Hexagonal TiAg2 from first principles

The starting structure is a guess, made by putting other elements into a known structure and scaling its cell.

How was it computed?
The geometry is from r2SCAN (VASP, 500 eV cutoff) under symmetry constraints. Values from PBEsol (VASP) follow a separate relaxation.

Computing times, on virtual CPUs of a shared Intel Xeon server
Method | k-points | One run
r2SCAN (VASP) | 9×9×13 | not given
PBEsol (VASP) | 9×9×13 | not given
r2SCAN+SOC (VASP) | 9×9×13 | not given
MS2 (VASP) | 9×9×13 | not given
rMS-RPBEl (VASP) | 9×9×13 | not given
HSE06 (VASP) | 8×8×12 | not given
RPA@r2SCAN (VASP) | n/a | not given
PBEsol+DMFT (w2dynamics) | 24×16×16 | 4.4 min on 8 CPUs
One run is the wall time to compute the 3-atom cell from scratch, at fixed geometry with those k-points, plus any analysis of its bands, orbitals and charges, which differs between methods. HSE06 (VASP) takes its exact exchange from every second k-point along each axis. The RPA's time for a cell covers about twenty starts of its program, on the primitive cell and several k-meshes, which count as one run. DMFT's k-points and times are for primitive cells, which can have fewer atoms, and one run covers its bands and all the iterations of its loop.

The thermal expansion is from quasi-harmonic theory to first order, for the perfect crystal. Against 74 measured crystals, r2SCAN's mean coefficient was typically 10% off, and one time in ten 30% or more. PBEsol's was no worse, at 9% and 21%. The phonons were computed in supercells, with k-meshes of their own and a smearing of 0.3 eV. The learned potential's expansion is only a rough guide: typically 10% off PBEsol's, and at times a third or more. A metal's electrons add a small part, which the learned potential leaves out. Against 8 measured crystals, r2SCAN and PBEsol were typically about a fifth too low across the c axis, and a tenth off along it. The c axis is each cell's own axis of highest symmetry.

Where are the atoms?
The crystal is hexagonal (P6/mmm). Its primitive cell in JSON:
{"lattice_angstrom": [[4.6629, 0.0, 0.0], [-2.3314, 4.0382, 0.0], [0.0, 0.0, 2.7048]], "species": ["Ti", "Ag", "Ag"], "fractional": [[0.0, 0.0, 0.0], [0.3333, 0.6667, 0.5], [0.6667, 0.3333, 0.5]]}

What does the calculation predict?
Formation energy (eV/atom): r2SCAN gives 0.106, PBEsol gives 0.041
Volume per atom (Å³): r2SCAN gives 16.98, PBEsol gives 16.44
Mean linear thermal expansion coefficient at 300 K (10⁻⁶/K): r2SCAN gives 12.4, PBEsol gives 11.6
Thermal expansion coefficient across the c axis at 300 K (10⁻⁶/K): r2SCAN gives 13.3, PBEsol gives 12.6

It has no band gap in r2SCAN, and the states at the Fermi level are mainly Ti d. It has none in HSE06 either. Dynamical mean-field theory (PBEsol+DMFT in w2dynamics; U = 3.7 eV and J = 0.57 eV on Ti d) describes the paramagnet at 600 K. Such results depend on U and J. The paramagnet is a Fermi liquid. It has a mass enhancement of 1.3 and no large unscreened d moment.

What is known of its stability?
At 0 K, r2SCAN finds no imaginary vibration at the zone centre. In r2SCAN it is unstable against its elements. The RPA's numerical error is about 5 meV per atom in a crystal with a clear gap and 15 in one without, or at times three times that, so it doesn't resolve smaller differences. In RPA@r2SCAN (VASP), at the r2SCAN geometry, this crystal's formation energy from the elements is 0.118 eV/atom.